Orthorhombic Rh2Cd3In from first principles

This crystal was derived from RhIn2 (I4/mcm; itself a constructed crystal) by replacing 75% of the In by Cd in an ordered pattern.

Method
The geometry is from r2SCAN (500 eV cutoff) under symmetry constraints. Values from the hybrid HSE06 and PBEsol follow a separate relaxation.

Computing times, on virtual CPUs of a shared AMD EPYC server
Method | k-points | One run
r2SCAN | 9×9×9 | 96 s on 1 CPU
PBEsol | 9×9×9 | 49 s on 1 CPU
HSE06 | 7×7×7 | 45 s on 6 CPUs
One run is the wall time to compute the 6-atom cell from scratch, at fixed geometry with those k-points, plus any analysis of its bands, orbitals and charges, which differs between methods.

HSE06 tends to make a metal's bands too wide and its moments too large, so a GGA is often nearer to measurement. The density of states is a broadened average over interpolated bands, and can be 20% or more from the value at the Fermi level itself.

Structure
The crystal is orthorhombic (Fmmm). Its primitive cell in POSCAR format:
Rh2Cd3In
1.0
-3.2515 3.2515 3.0151
3.2515 -3.2515 3.0151
3.178 3.178 -3.0151
Rh Cd In
2 3 1
Direct
0.25 0.25 0
0.75 0.75 0
0.75 0.25 0
0.25 0.75 0
0.25 0.25 0.5
0.75 0.75 0.5

Properties
Formation energy (eV/atom): r2SCAN gives −0.295, HSE06 gives −0.364, PBEsol gives −0.213
Volume per atom (Å³): r2SCAN gives 20.77, HSE06 gives 20.87, PBEsol gives 20.36
Bulk modulus (GPa): HSE06 gives 99, PBEsol gives 107
Density of states within 0.4 eV of E_F (states/eV per atom): r2SCAN gives 0.35, HSE06 gives 0.30, PBEsol gives 0.36
Shear modulus (GPa): HSE06 gives 49, PBEsol gives 49
Debye temperature from elasticity (K): HSE06 gives 285, PBEsol gives 286

It has no band gap in r2SCAN. It has none in HSE06 either.

Stability
At 0 K, r2SCAN finds no imaginary vibration at the zone centre. Its r2SCAN energy of mixing from RhIn2 and RhCd2 in the I4/mcm structure is −47 meV/atom.